Relaxed structures from a DFT study of N2O adsorbed on fluorinated bixbyite In2O3(111), with 10.1 F per nm²

They can include metastable forms and reference structures, such as a clean host or a free molecule. Learned potentials proposed many of the starting structures, and made any amorphous part.

A slab (F18In48N2O64), relaxed in r2SCAN+rVV10 with the first 40 atoms held:
132
Lattice="14.3236 0 0 -7.1618 12.4046 0 0 0 26" pbc="T T F"
O -0.072 6.263 5
O 1.769 9.211 5
O -1.705 9.331 5
O 3.417 6.011 5.369
O -3.668 6.436 5.37
O 0.243 12.359 5.369
O 10.505 0.03 5.508
O 8.788 2.981 5.468
O 1.933 3.287 5.507
O 5.347 3.3 5.468
O 7.343 6.12 5.468
O 9.039 9.083 5.508
In -0.003 8.268 5.784
In 6.966 1.944 5.857
In 9.152 5.06 5.857
In 5.36 5.396 5.857
In -1.804 5.543 5.966
In 3.259 8.071 5.965
In -1.462 11.191 5.966
In 10.611 2.016 6.104
In 3.6 2.203 6.105
In 1.517 5.307 6.093
In 7.268 8.181 6.105
In -3.327 8.433 6.094
In 1.802 11.065 6.093
In 0.326 2.225 6.333
In -5.4 11.005 6.333
In 5.066 11.575 6.333
O 1.904 0.682 6.372
O 12.775 1.308 6.37
O 6.798 10.41 6.373
O 5.116 0.781 6.595
O 11.085 4.04 6.595
O 5.277 7.579 6.595
O -0.346 4.232 6.854
O 3.665 9.989 6.854
O -3.326 10.585 6.854
O 1.596 7.308 7.069
O -1.633 7.364 7.07
O 0.03 10.133 7.069
O 7.24 2.2 7.92
O 5.427 5.049 7.94
O 8.794 5.144 7.923
O 10.557 1.808 8.211
O 3.435 2.37 8.214
O 7.463 8.174 8.236
O 1.982 11.611 8.349
O 1.906 4.913 8.362
O -3.931 8.284 8.362
O 0.313 1.998 8.505
O -5.605 11.142 8.488
O 5.314 11.678 8.468
In 5.356 1.288 8.744
In 12.585 1.348 8.784
In 10.511 4.031 8.756
In 5.611 7.083 8.812
In 6.868 10.194 8.83
In 2.058 0.84 8.857
In 7.149 4.07 8.964
In 0.012 4.185 8.989
In -3.581 10.288 8.978
In 3.562 10.324 8.974
In 8.737 1.153 9.097
In 3.772 4.286 9.14
In 8.922 6.934 9.146
In 1.763 6.989 9.116
In -2.072 7.386 9.12
In 0.257 10.484 9.139
O 5.188 9.051 9.52
O -3.227 12.324 9.498
O -1.944 3.399 9.551
O -0.283 6.329 9.592
O -1.582 9.474 9.568
O 6.855 0.108 9.664
O 3.794 6.475 9.746
O 1.822 9.054 9.73
O 10.787 5.914 9.769
O 5.471 3.084 9.917
O 8.918 3.227 9.939
O 7.09 5.896 9.967
O 12.772 0.933 10.89
O 1.812 0.836 10.974
O 7.189 10.461 10.959
O 3.733 10.783 11.046
O 0.152 4.055 11.14
O -3.815 10.164 11.143
O 9.091 0.824 11.166
O 3.259 4.109 11.192
O 8.805 7.528 11.206
F 1.688 6.483 11.321
O -2.037 7.463 11.498
O 0.173 10.577 11.529
F 5.813 7.413 11.591
In -1.591 2.952 11.681
In -1.688 9.48 11.738
In -3.626 12.25 11.704
In 0.112 0.026 11.833
In -0.372 6.176 11.786
In 5.345 9.496 11.763
In 7.151 0.224 11.859
In 3.76 6.404 11.918
In 2.003 9.583 11.917
O 5.226 1.014 12.033
In 4.913 3.051 12.007
F 7.063 3.518 12.009
In 10.528 6.449 11.957
In 10.92 0.181 12.083
In 9.136 2.904 12.06
In 7.402 5.942 12.066
In 8.786 9.385 12.159
O 9.253 4.945 12.42
F -2.16 4.958 12.359
In 1.684 3.729 12.542
F 5.342 5.135 12.477
F 0.252 8.19 12.531
O 3.597 8.412 12.458
O 11.042 2.209 12.627
F 0.076 2.037 12.919
F -2.188 10.999 13.029
F -5.42 11.442 13.002
F 5.567 11.641 12.972
F 3.055 2.322 13.18
F 6.965 9.2 13.189
F 2.401 11.298 13.223
F 7.93 1.532 13.345
F -4.07 8.237 13.259
F 0.301 5.114 13.471
F 2.873 5.287 13.479
F 7.242 6.397 13.97
N 5.565 3.16 14.405
N 6.537 3.398 14.927
O 7.532 3.63 15.485

A slab (F18In48N2O64), relaxed in r2SCAN+rVV10 with the first 40 atoms held:
132
Lattice="14.3236 0 0 -7.1618 12.4046 0 0 0 26" pbc="T T F"
O -0.072 6.263 5
O 1.769 9.211 5
O -1.705 9.331 5
O 3.417 6.011 5.369
O -3.668 6.436 5.37
O 0.243 12.359 5.369
O 10.505 0.03 5.508
O 8.788 2.981 5.468
O 1.933 3.287 5.507
O 5.347 3.3 5.468
O 7.343 6.12 5.468
O 9.039 9.083 5.508
In -0.003 8.268 5.784
In 6.966 1.944 5.857
In 9.152 5.06 5.857
In 5.36 5.396 5.857
In -1.804 5.543 5.966
In 3.259 8.071 5.965
In -1.462 11.191 5.966
In 10.611 2.016 6.104
In 3.6 2.203 6.105
In 1.517 5.307 6.093
In 7.268 8.181 6.105
In -3.327 8.433 6.094
In 1.802 11.065 6.093
In 0.326 2.225 6.333
In -5.4 11.005 6.333
In 5.066 11.575 6.333
O 1.904 0.682 6.372
O 12.775 1.308 6.37
O 6.798 10.41 6.373
O 5.116 0.781 6.595
O 11.085 4.04 6.595
O 5.277 7.579 6.595
O -0.346 4.232 6.854
O 3.665 9.989 6.854
O -3.326 10.585 6.854
O 1.596 7.308 7.069
O -1.633 7.364 7.07
O 0.03 10.133 7.069
O 7.239 2.197 7.921
O 5.43 5.048 7.938
O 8.793 5.144 7.923
O 10.558 1.807 8.211
O 3.435 2.372 8.217
O 7.462 8.173 8.236
O 1.909 4.912 8.366
O -3.93 8.283 8.354
O 1.978 11.609 8.352
O 0.315 1.998 8.504
O -5.605 11.145 8.488
O 5.312 11.677 8.468
In 5.355 1.286 8.739
In 12.586 1.348 8.785
In 10.512 4.031 8.758
In 5.612 7.085 8.811
In 6.869 10.195 8.831
In 2.057 0.841 8.86
In 7.154 4.071 8.959
In 0.012 4.186 8.989
In -3.587 10.285 8.98
In 3.561 10.324 8.975
In 8.737 1.151 9.098
In 3.775 4.291 9.137
In 8.926 6.936 9.143
In 1.767 6.989 9.118
In -2.073 7.383 9.12
In 0.252 10.479 9.141
O 5.187 9.05 9.523
O -3.227 12.325 9.5
O -1.94 3.4 9.553
O -0.28 6.328 9.591
O -1.589 9.473 9.567
O 6.849 0.106 9.666
O 3.8 6.475 9.748
O 1.821 9.053 9.729
O 10.788 5.912 9.766
O 5.471 3.084 9.91
O 8.917 3.221 9.936
O 7.084 5.893 9.972
O 12.778 0.936 10.888
O 1.815 0.85 10.981
O 7.189 10.464 10.953
O 3.729 10.783 11.047
O 0.165 4.052 11.139
O -3.826 10.166 11.145
O 9.083 0.821 11.169
O 3.294 4.147 11.214
O 8.822 7.538 11.189
F 1.696 6.476 11.32
O -2.034 7.458 11.493
O 0.162 10.565 11.526
F 5.812 7.405 11.607
In -1.585 2.951 11.683
In -1.711 9.476 11.739
In -3.627 12.249 11.699
In 0.114 0.024 11.835
In -0.367 6.176 11.785
In 5.338 9.496 11.759
In 7.142 0.21 11.852
In 3.774 6.391 11.929
In 1.996 9.574 11.918
In 4.941 3.075 11.995
F 7.061 3.549 11.987
In 10.524 6.452 11.962
In 10.918 0.18 12.082
O 5.22 1.028 12.055
In 9.129 2.896 12.059
In 7.409 5.934 12.07
In 8.771 9.369 12.183
O 9.258 4.933 12.411
F -2.157 4.955 12.351
In 1.692 3.74 12.548
F 0.258 8.181 12.535
O 3.595 8.405 12.453
O 11.039 2.208 12.623
F 5.369 5.151 12.616
F 0.084 2.042 12.922
F -2.183 11.013 13.024
F -5.417 11.444 13.001
F 5.559 11.674 12.977
F 3.073 2.354 13.211
F -4.027 8.265 13.242
F 6.93 9.292 13.201
F 2.386 11.296 13.217
F 7.891 1.536 13.333
F 0.292 5.11 13.473
F 2.856 5.3 13.494
F 7.537 6.736 13.857
O 5.548 3.032 14.369
N 5.517 1.968 14.904
N 5.492 0.977 15.422
